Relaxed point defects in ReTe2 (P-1)

Each is one defect in a periodic cell, named by the atoms that it adds and removes. Nearby atoms may have rearranged, and its site needn't be the most stable one. Unless it was free, the lattice is the bulk crystal's, which may come from another functional.

One Re vacancy (Re15Te32, atomic moments summing to 0.7 μB), loosely relaxed in r2SCAN+rVV10:
47
Lattice="1.7903 -7.8816 -7.273 -8.8251 -1.6169 -7.0138 8.7446 4.6643 -7.0186" pbc="T T T"
Te 0.896 -5.908 -16.338
Te -2.661 -5.677 -15.879
Te 0.802 0.666 -15.882
Te 6.197 -2.785 -15.751
Te -0.834 -2.774 -15.672
Te 2.52 -2.574 -15.484
Re -0.547 -5.192 -14.268
Re 2.366 -5.092 -14.278
Re 4.611 -1.35 -14.139
Re -2.456 -1.35 -14.097
Re 0.578 -1.16 -14.052
Re 2.886 1.057 -14.12
Te -2.602 -3.879 -12.889
Te 4.462 -3.88 -12.934
Te 7.819 -3.646 -12.79
Te 0.874 2.45 -12.786
Te 0.806 -3.617 -12.659
Te -0.972 -7.047 -12.549
Te -4.326 -6.852 -12.403
Te 2.65 -0.804 -12.334
Te -1.005 -0.487 -12.05
Te 6.095 -0.547 -12.094
Te 2.679 -4.307 -9.325
Te -4.37 -4.344 -9.16
Te 6.18 1.924 -9.136
Te -0.973 -4.049 -8.98
Te 2.519 2.252 -8.831
Te 0.787 -7.259 -8.599
Te 0.899 -1.147 -8.615
Te -6.018 -1.149 -8.472
Te -2.785 -1.086 -8.47
Te 4.282 -0.961 -8.442
Re 2.844 -6.021 -7.318
Re 1.112 -3.621 -7.292
Re 4.109 -3.494 -7.261
Re -1.128 -5.859 -7.123
Re -2.904 -3.507 -7.111
Re 4.612 2.633 -7.125
Re 7.629 2.791 -7.093
Re -0.773 0.266 -7.036
Re 2.315 0.426 -6.997
Te -0.82 -2.246 -5.819
Te 2.532 -2.053 -5.65
Te 0.993 -5.417 -5.427
Te -4.415 -2.19 -5.377
Te 4.401 0.815 -5.282
Te 0.717 1.08 -4.988

One Re vacancy (Re15Te32, charge +2, atomic moments summing to 0.7 μB), loosely relaxed in r2SCAN+rVV10:
47
Lattice="1.7903 -7.8816 -7.273 -8.8251 -1.6169 -7.0138 8.7446 4.6643 -7.0186" pbc="T T T"
Te 0.907 -5.907 -16.336
Te -2.653 -5.71 -15.856
Te 0.789 0.651 -15.898
Te -0.833 -2.77 -15.668
Te 6.196 -2.774 -15.733
Te 2.523 -2.574 -15.461
Re -0.542 -5.203 -14.264
Re 2.374 -5.097 -14.272
Re -2.454 -1.344 -14.107
Re 4.601 -1.336 -14.146
Re 0.573 -1.154 -14.051
Re 2.878 1.048 -14.14
Te 4.464 -3.873 -12.954
Te -2.607 -3.886 -12.914
Te 7.821 -3.641 -12.794
Te 0.862 2.444 -12.813
Te 0.813 -3.621 -12.667
Te -0.917 -7.028 -12.514
Te -4.34 -6.901 -12.417
Te 2.644 -0.792 -12.33
Te 6.072 -0.548 -12.091
Te -1.013 -0.499 -12.046
Te 2.681 -4.296 -9.33
Te -4.369 -4.335 -9.181
Te 6.178 1.936 -9.144
Te -0.976 -4.038 -8.991
Te 2.526 2.246 -8.833
Te 0.775 -7.272 -8.591
Te 0.903 -1.146 -8.607
Te -2.767 -1.078 -8.456
Te -6.008 -1.145 -8.434
Te 4.29 -0.967 -8.407
Re 2.81 -6.026 -7.332
Re 1.11 -3.623 -7.296
Re 4.107 -3.52 -7.245
Re -1.123 -5.833 -7.114
Re -2.91 -3.506 -7.121
Re 4.618 2.633 -7.123
Re 7.625 2.787 -7.089
Re -0.773 0.273 -7.026
Re 2.321 0.43 -6.992
Te -0.827 -2.245 -5.837
Te 2.526 -2.055 -5.661
Te 0.987 -5.404 -5.411
Te -4.429 -2.175 -5.43
Te 4.409 0.822 -5.275
Te 0.737 1.081 -4.978

One Re vacancy (Re15Te32, charge +1), relaxed in HSE06:
47
Lattice="1.7903 -7.8816 -7.273 -8.8251 -1.6169 -7.0138 8.7446 4.6643 -7.0186" pbc="T T T"
Te 0.906 -5.904 -16.309
Te -2.667 -5.621 -15.851
Te 0.807 0.658 -15.849
Te 6.196 -2.791 -15.712
Te -0.816 -2.775 -15.629
Te 2.518 -2.573 -15.445
Re -0.546 -5.187 -14.271
Re 2.366 -5.09 -14.277
Re -2.449 -1.358 -14.1
Re 4.611 -1.355 -14.133
Re 2.898 1.03 -14.114
Re 0.593 -1.152 -14.037
Te 4.467 -3.887 -12.972
Te -2.598 -3.88 -12.923
Te 0.88 2.445 -12.851
Te 7.82 -3.64 -12.828
Te 0.809 -3.616 -12.685
Te -0.947 -7.044 -12.592
Te -4.367 -6.853 -12.447
Te 2.664 -0.814 -12.343
Te -1.012 -0.49 -12.075
Te 6.086 -0.54 -12.117
Te 2.693 -4.292 -9.303
Te -4.361 -4.357 -9.132
Te 6.192 1.92 -9.107
Te -0.969 -4.054 -8.968
Te 2.519 2.252 -8.806
Te 0.902 -1.151 -8.591
Te 0.772 -7.263 -8.543
Te -2.761 -1.116 -8.449
Te 4.279 -0.952 -8.4
Te -5.934 -1.138 -8.337
Re 2.838 -6.027 -7.344
Re 1.114 -3.619 -7.306
Re 4.105 -3.485 -7.248
Re -1.134 -5.85 -7.124
Re -2.89 -3.52 -7.122
Re 4.618 2.624 -7.125
Re 7.633 2.784 -7.089
Re -0.773 0.264 -7.044
Re 2.31 0.433 -7.002
Te -0.813 -2.253 -5.859
Te 2.518 -2.037 -5.691
Te 0.993 -5.412 -5.473
Te -4.401 -2.2 -5.438
Te 4.408 0.806 -5.315
Te 0.713 1.081 -5.022

One Re vacancy (Re15Te32, atomic moments summing to 0.7 μB), relaxed in HSE06:
47
Lattice="1.7903 -7.8816 -7.273 -8.8251 -1.6169 -7.0138 8.7446 4.6643 -7.0186" pbc="T T T"
Te 0.904 -5.914 -16.311
Te 0.794 0.674 -15.854
Te -2.663 -5.633 -15.845
Te 6.193 -2.797 -15.713
Te -0.822 -2.766 -15.642
Te 2.518 -2.569 -15.461
Re -0.539 -5.17 -14.28
Re 2.364 -5.085 -14.281
Re -2.452 -1.358 -14.094
Re 4.608 -1.359 -14.132
Re 2.883 1.041 -14.119
Re 0.587 -1.149 -14.049
Te 4.465 -3.887 -12.959
Te -2.597 -3.88 -12.915
Te 7.819 -3.643 -12.821
Te 0.874 2.445 -12.818
Te 0.81 -3.598 -12.691
Te -0.956 -7.018 -12.592
Te -4.311 -6.861 -12.469
Te 2.658 -0.811 -12.352
Te -1.009 -0.479 -12.08
Te 6.09 -0.537 -12.122
Te 2.682 -4.306 -9.292
Te -4.367 -4.359 -9.127
Te 6.182 1.912 -9.104
Te -0.975 -4.049 -8.954
Te 2.517 2.252 -8.8
Te 0.771 -7.261 -8.569
Te 0.893 -1.156 -8.587
Te -5.986 -1.162 -8.409
Te -2.81 -1.095 -8.423
Te 4.274 -0.95 -8.413
Re 2.847 -6.033 -7.329
Re 1.109 -3.622 -7.292
Re 4.105 -3.482 -7.254
Re -1.134 -5.859 -7.124
Re -2.901 -3.518 -7.117
Re 4.614 2.626 -7.12
Re 7.625 2.791 -7.094
Re -0.775 0.266 -7.039
Re 2.308 0.428 -6.998
Te -0.823 -2.248 -5.846
Te 2.517 -2.041 -5.679
Te 0.996 -5.429 -5.471
Te -4.418 -2.222 -5.405
Te 4.406 0.803 -5.313
Te 0.709 1.093 -5.024

One Re vacancy (Re15Te32, charge -1), relaxed in HSE06:
47
Lattice="1.7903 -7.8816 -7.273 -8.8251 -1.6169 -7.0138 8.7446 4.6643 -7.0186" pbc="T T T"
Te 0.903 -5.925 -16.324
Te -2.673 -5.648 -15.861
Te 0.814 0.698 -15.843
Te -0.824 -2.765 -15.659
Te 6.194 -2.802 -15.717
Te 2.53 -2.568 -15.474
Re -0.544 -5.172 -14.299
Re 2.363 -5.087 -14.295
Re -2.448 -1.356 -14.099
Re 4.615 -1.36 -14.125
Re 0.586 -1.16 -14.068
Re 2.893 1.056 -14.095
Te 4.466 -3.889 -12.961
Te -2.592 -3.88 -12.922
Te 7.824 -3.652 -12.822
Te 0.887 2.444 -12.787
Te 0.81 -3.594 -12.706
Te -0.989 -7.022 -12.621
Te -4.286 -6.831 -12.472
Te 2.658 -0.82 -12.355
Te -0.994 -0.482 -12.088
Te 6.11 -0.547 -12.115
Te 2.675 -4.326 -9.281
Te -4.362 -4.346 -9.105
Te 6.192 1.91 -9.109
Te -0.975 -4.051 -8.934
Te 2.518 2.258 -8.809
Te 0.79 -7.262 -8.576
Te 0.9 -1.16 -8.587
Te -5.983 -1.146 -8.428
Te -2.81 -1.111 -8.432
Te 4.274 -0.941 -8.43
Re 2.864 -6.035 -7.307
Re 1.113 -3.62 -7.278
Re 4.107 -3.467 -7.264
Re -1.126 -5.876 -7.124
Re -2.898 -3.517 -7.087
Re -0.77 0.256 -7.052
Re 4.616 2.624 -7.127
Re 7.634 2.79 -7.097
Re 2.314 0.431 -7.003
Te -0.819 -2.241 -5.831
Te 2.523 -2.032 -5.675
Te 1.003 -5.437 -5.467
Te -4.41 -2.232 -5.33
Te 4.412 0.8 -5.32
Te 0.699 1.096 -5.036

One Re vacancy (Re15Te32, charge -2, atomic moments summing to 0.9 μB), relaxed in HSE06:
47
Lattice="1.7903 -7.8816 -7.273 -8.8251 -1.6169 -7.0138 8.7446 4.6643 -7.0186" pbc="T T T"
Te 0.905 -5.926 -16.328
Te -2.654 -5.646 -15.9
Te 0.824 0.694 -15.829
Te 6.197 -2.803 -15.72
Te -0.831 -2.787 -15.646
Te 2.52 -2.565 -15.469
Re -5.949 -7.647 -14.296
Re -0.55 -5.188 -14.303
Re 2.364 -5.087 -14.297
Re -2.443 -1.355 -14.096
Re 4.613 -1.365 -14.127
Re 0.581 -1.164 -14.055
Re 2.9 1.053 -14.097
Te 4.466 -3.893 -12.961
Te -2.599 -3.892 -12.931
Te 7.826 -3.651 -12.815
Te 0.903 2.443 -12.777
Te 0.803 -3.608 -12.699
Te -0.986 -7.044 -12.63
Te -4.365 -6.785 -12.391
Te 2.659 -0.823 -12.355
Te -0.999 -0.483 -12.079
Te 6.108 -0.539 -12.121
Te 2.678 -4.338 -9.273
Te -4.366 -4.352 -9.113
Te 6.203 1.914 -9.103
Te -0.972 -4.058 -8.943
Te 2.522 2.265 -8.809
Te 0.803 -7.261 -8.566
Te 0.903 -1.165 -8.59
Te -2.811 -1.108 -8.451
Te -5.981 -1.142 -8.426
Te 4.284 -0.938 -8.438
Re 1.107 -3.624 -7.276
Re 4.076 -3.426 -7.269
Re -1.131 -5.879 -7.127
Re -2.895 -3.523 -7.104
Re -0.752 0.255 -7.063
Re 4.621 2.625 -7.123
Re 7.641 2.792 -7.088
Re 2.32 0.433 -7.01
Te -0.822 -2.241 -5.845
Te 2.514 -2.035 -5.664
Te 0.999 -5.446 -5.465
Te -4.382 -2.186 -5.375
Te 4.411 0.788 -5.326
Te 0.7 1.093 -5.043

One Re vacancy (Re15Te32, charge -3), relaxed in HSE06:
47
Lattice="1.7903 -7.8816 -7.273 -8.8251 -1.6169 -7.0138 8.7446 4.6643 -7.0186" pbc="T T T"
Te 0.929 -5.945 -16.345
Te -2.641 -5.804 -15.829
Te 0.82 0.692 -15.823
Te -0.824 -2.789 -15.655
Te 6.179 -2.795 -15.722
Te 2.516 -2.557 -15.462
Re -0.54 -5.182 -14.343
Re 2.371 -5.08 -14.306
Re -2.439 -1.361 -14.105
Re 4.602 -1.349 -14.122
Re 0.574 -1.17 -14.051
Re 2.89 1.063 -14.093
Te 4.465 -3.884 -12.963
Te -2.586 -3.914 -12.948
Te 7.821 -3.643 -12.814
Te 0.891 2.44 -12.773
Te 0.804 -3.627 -12.691
Te -0.876 -7.004 -12.546
Te -4.451 -6.812 -12.357
Te 2.649 -0.811 -12.352
Te -1.005 -0.482 -12.079
Te 6.101 -0.513 -12.12
Te 2.681 -4.352 -9.271
Te -4.367 -4.334 -9.106
Te 6.195 1.91 -9.109
Te -0.979 -4.036 -8.939
Te 2.531 2.27 -8.819
Te 0.778 -7.261 -8.568
Te 0.917 -1.166 -8.595
Te -6.056 -1.152 -8.457
Te -2.789 -1.061 -8.453
Te 4.293 -0.96 -8.446
Re 2.837 -6.042 -7.27
Re 1.112 -3.625 -7.277
Re 4.099 -3.443 -7.285
Re -1.158 -5.869 -7.136
Re -2.904 -3.495 -7.099
Re -0.719 0.261 -7.06
Re 4.621 2.63 -7.126
Re 7.633 2.791 -7.091
Re 2.343 0.432 -7.026
Te -0.813 -2.233 -5.846
Te 2.546 -2.058 -5.679
Te 0.978 -5.444 -5.46
Te -4.397 -2.116 -5.388
Te 4.416 0.777 -5.34
Te 0.736 1.103 -5.052

Re in place of one Te atom (Re17Te31, atomic moments summing to 2.5 μB), loosely relaxed in r2SCAN+rVV10:
48
Lattice="1.7903 -7.8816 -7.273 -8.8251 -1.6169 -7.0138 8.7446 4.6643 -7.0186" pbc="T T T"
Te 0.972 -5.979 -16.359
Te -2.732 -5.692 -16.133
Te 0.761 0.647 -15.877
Te -0.82 -2.792 -15.706
Te 6.212 -2.791 -15.698
Te 2.529 -2.583 -15.479
Re -0.678 -5.256 -14.4
Re 2.356 -5.092 -14.269
Re -5.91 -7.619 -14.196
Re -2.895 -7.432 -14.206
Re 2.843 1.024 -14.163
Re -2.429 -1.401 -14.121
Re 4.609 -1.347 -14.122
Re 0.569 -1.197 -14.06
Re -2.574 -3.913 -13.377
Te 4.444 -3.872 -12.904
Te 0.669 -3.666 -12.69
Te 7.823 -3.651 -12.729
Te 0.911 2.411 -12.706
Te -0.82 -7.044 -12.504
Te 2.637 -0.812 -12.33
Te -4.406 -6.661 -12.193
Te -1.013 -0.552 -12.051
Te 6.055 -0.485 -12.073
Te 2.648 -4.381 -9.265
Te -4.34 -4.344 -9.154
Te 6.178 1.977 -9.096
Te -0.968 -4.038 -8.919
Te 2.542 2.272 -8.792
Te 0.937 -1.197 -8.599
Te 0.821 -7.239 -8.509
Te -6.104 -1.189 -8.503
Te 4.291 -0.953 -8.446
Te -2.743 -0.987 -8.35
Re 4.176 -3.449 -7.274
Re 1.126 -3.652 -7.234
Re -1.124 -5.851 -7.066
Re -2.902 -3.484 -7.1
Re 4.619 2.629 -7.067
Re -0.644 0.25 -7.022
Re 2.35 0.415 -6.986
Re 7.636 2.798 -7.041
Te -0.801 -2.248 -5.777
Te 2.577 -2.048 -5.642
Te -4.5 -2.013 -5.539
Te 0.975 -5.45 -5.367
Te 4.45 0.732 -5.273
Te 0.79 1.104 -4.966

Re in place of one Te atom (Re17Te31, charge +1, atomic moments summing to 1.7 μB), loosely relaxed in HSE06:
48
Lattice="1.7903 -7.8816 -7.273 -8.8251 -1.6169 -7.0138 8.7446 4.6643 -7.0186" pbc="T T T"
Te 0.991 -5.982 -16.328
Te -2.75 -5.738 -16.127
Te 0.757 0.668 -15.845
Te -0.799 -2.759 -15.689
Te 6.218 -2.792 -15.668
Te 2.539 -2.58 -15.446
Re -0.697 -5.249 -14.42
Re 2.357 -5.087 -14.268
Re -5.914 -7.639 -14.187
Re -2.903 -7.437 -14.202
Re -2.419 -1.369 -14.128
Re 4.615 -1.354 -14.117
Re 0.572 -1.183 -14.064
Re 2.843 1.018 -14.15
Re -2.572 -3.913 -13.554
Te 4.447 -3.873 -12.927
Te 7.817 -3.637 -12.752
Te 0.663 -3.645 -12.732
Te 0.913 2.405 -12.729
Te -0.815 -7.041 -12.552
Te 2.651 -0.828 -12.355
Te -4.433 -6.686 -12.217
Te -1.016 -0.531 -12.082
Te 6.056 -0.479 -12.103
Te 2.64 -4.402 -9.219
Te -4.336 -4.354 -9.114
Te 6.186 2.008 -9.062
Te -0.966 -4.037 -8.888
Te 2.549 2.262 -8.76
Te 0.946 -1.208 -8.565
Te 0.816 -7.234 -8.481
Te -6.105 -1.207 -8.464
Te 4.292 -0.968 -8.367
Te -2.75 -0.99 -8.326
Re 4.166 -3.47 -7.253
Re 1.124 -3.657 -7.218
Re -1.123 -5.85 -7.068
Re -2.898 -3.482 -7.1
Re 4.615 2.634 -7.06
Re -0.648 0.245 -7.031
Re 2.361 0.412 -6.976
Re 7.637 2.818 -7.035
Te -0.802 -2.246 -5.8
Te 2.563 -2.052 -5.662
Te -4.495 -2.015 -5.566
Te 0.97 -5.463 -5.388
Te 4.46 0.76 -5.286
Te 0.779 1.105 -5.001

Re in place of one Te atom (Re17Te31, atomic moments summing to 2.6 μB), loosely relaxed in HSE06:
48
Lattice="1.7903 -7.8816 -7.273 -8.8251 -1.6169 -7.0138 8.7446 4.6643 -7.0186" pbc="T T T"
Te 0.981 -5.989 -16.329
Te -2.734 -5.679 -16.088
Te 0.755 0.661 -15.849
Te -0.815 -2.798 -15.67
Te 6.211 -2.798 -15.669
Te 2.527 -2.579 -15.452
Re -0.656 -5.271 -14.395
Re 2.364 -5.089 -14.274
Re -5.914 -7.632 -14.198
Re -2.896 -7.431 -14.202
Re 2.84 1.024 -14.156
Re -2.426 -1.389 -14.12
Re 4.608 -1.351 -14.121
Re 0.571 -1.189 -14.067
Re -2.574 -3.921 -13.403
Te 4.45 -3.873 -12.93
Te 7.819 -3.643 -12.757
Te 0.675 -3.658 -12.728
Te 0.909 2.409 -12.728
Te -0.81 -7.054 -12.531
Te 2.642 -0.817 -12.359
Te -4.431 -6.663 -12.228
Te -1.013 -0.534 -12.083
Te 6.051 -0.478 -12.108
Te 2.645 -4.393 -9.233
Te -4.339 -4.348 -9.117
Te 6.181 1.975 -9.065
Te -0.97 -4.034 -8.89
Te 2.543 2.274 -8.766
Te 0.945 -1.207 -8.567
Te 0.813 -7.237 -8.487
Te -6.1 -1.195 -8.472
Te 4.295 -0.954 -8.422
Te -2.747 -0.98 -8.321
Re 4.152 -3.456 -7.278
Re 1.121 -3.657 -7.227
Re -1.128 -5.852 -7.073
Re -2.902 -3.477 -7.102
Re 4.619 2.63 -7.063
Re -0.64 0.243 -7.022
Re 2.358 0.415 -6.994
Re 7.635 2.808 -7.043
Te -0.799 -2.249 -5.802
Te 2.571 -2.042 -5.674
Te -4.502 -2.009 -5.569
Te 0.972 -5.463 -5.398
Te 4.454 0.738 -5.301
Te 0.794 1.108 -5.003

Re in place of one Te atom (Re17Te31, charge -1, atomic moments summing to 1.8 μB), loosely relaxed in HSE06:
48
Lattice="1.7903 -7.8816 -7.273 -8.8251 -1.6169 -7.0138 8.7446 4.6643 -7.0186" pbc="T T T"
Te 0.968 -5.986 -16.325
Te -2.74 -5.687 -16.07
Te 0.761 0.648 -15.859
Te -0.822 -2.805 -15.664
Te 6.212 -2.797 -15.682
Te 2.523 -2.572 -15.455
Re -0.671 -5.269 -14.391
Re 2.361 -5.081 -14.283
Re -5.911 -7.631 -14.193
Re -2.908 -7.435 -14.189
Re 2.846 1.024 -14.176
Re -2.418 -1.385 -14.122
Re 4.614 -1.355 -14.128
Re 0.557 -1.185 -14.067
Re -2.545 -3.938 -13.371
Te 4.451 -3.875 -12.945
Te 7.821 -3.643 -12.771
Te 0.685 -3.64 -12.689
Te 0.915 2.399 -12.741
Te -0.824 -7.066 -12.513
Te 2.632 -0.83 -12.368
Te -4.433 -6.661 -12.203
Te -1.016 -0.526 -12.08
Te 6.047 -0.469 -12.11
Te 2.674 -4.389 -9.23
Te -4.336 -4.361 -9.132
Te 6.194 1.961 -9.083
Te -0.969 -4.026 -8.895
Te 2.537 2.277 -8.768
Te 0.939 -1.204 -8.575
Te 0.814 -7.231 -8.487
Te -6.099 -1.197 -8.468
Te 4.295 -0.954 -8.406
Te -2.755 -0.973 -8.315
Re 4.163 -3.454 -7.252
Re 1.126 -3.657 -7.238
Re -1.13 -5.848 -7.072
Re -2.909 -3.476 -7.112
Re 4.629 2.626 -7.083
Re 7.635 2.806 -7.054
Re -0.641 0.24 -7.02
Re 2.352 0.415 -6.987
Te -0.803 -2.252 -5.811
Te 2.564 -2.04 -5.67
Te -4.498 -2.01 -5.56
Te 0.971 -5.456 -5.401
Te 4.458 0.74 -5.314
Te 0.789 1.128 -5.003

Re in place of one Te atom (Re17Te31, charge -3), loosely relaxed in HSE06:
48
Lattice="1.7903 -7.8816 -7.273 -8.8251 -1.6169 -7.0138 8.7446 4.6643 -7.0186" pbc="T T T"
Te 0.923 -5.922 -16.158
Te -2.788 -5.74 -16.162
Te 0.796 0.619 -15.877
Te -0.844 -2.811 -15.674
Te 6.23 -2.822 -15.697
Te 2.575 -2.609 -15.438
Re -5.903 -7.657 -14.225
Re -2.934 -7.469 -14.225
Re 2.558 -5.082 -14.227
Re 2.877 0.998 -14.182
Re -1.252 -4.998 -14.109
Re -2.416 -1.376 -14.143
Re 4.656 -1.353 -14.144
Re 0.604 -1.213 -14.082
Re -2.844 -3.825 -13.232
Te 4.552 -3.859 -12.924
Te 0.688 -3.722 -12.771
Te 7.869 -3.664 -12.781
Te 0.947 2.377 -12.748
Te -0.809 -7.058 -12.561
Te 2.67 -0.847 -12.387
Te -4.4 -6.632 -12.25
Te -0.983 -0.555 -12.107
Te 6.094 -0.483 -12.13
Te 2.605 -4.457 -9.296
Te -4.302 -4.355 -9.149
Te 6.222 1.971 -9.114
Te -0.941 -4.03 -8.909
Te 2.542 2.234 -8.807
Te 0.966 -1.189 -8.608
Te 0.839 -7.26 -8.515
Te -6.095 -1.228 -8.517
Te 4.317 -0.956 -8.453
Te -2.691 -0.944 -8.308
Re 4.108 -3.494 -7.356
Re 1.151 -3.681 -7.256
Re -1.094 -5.868 -7.102
Re -2.871 -3.482 -7.118
Re 4.699 2.627 -7.099
Re 7.676 2.794 -7.075
Re -0.515 0.168 -6.971
Re 2.4 0.383 -7.01
Te -0.754 -2.289 -5.804
Te 2.59 -2.063 -5.698
Te -4.477 -2.011 -5.597
Te 0.997 -5.471 -5.417
Te 4.475 0.762 -5.302
Te 0.884 1.092 -4.975
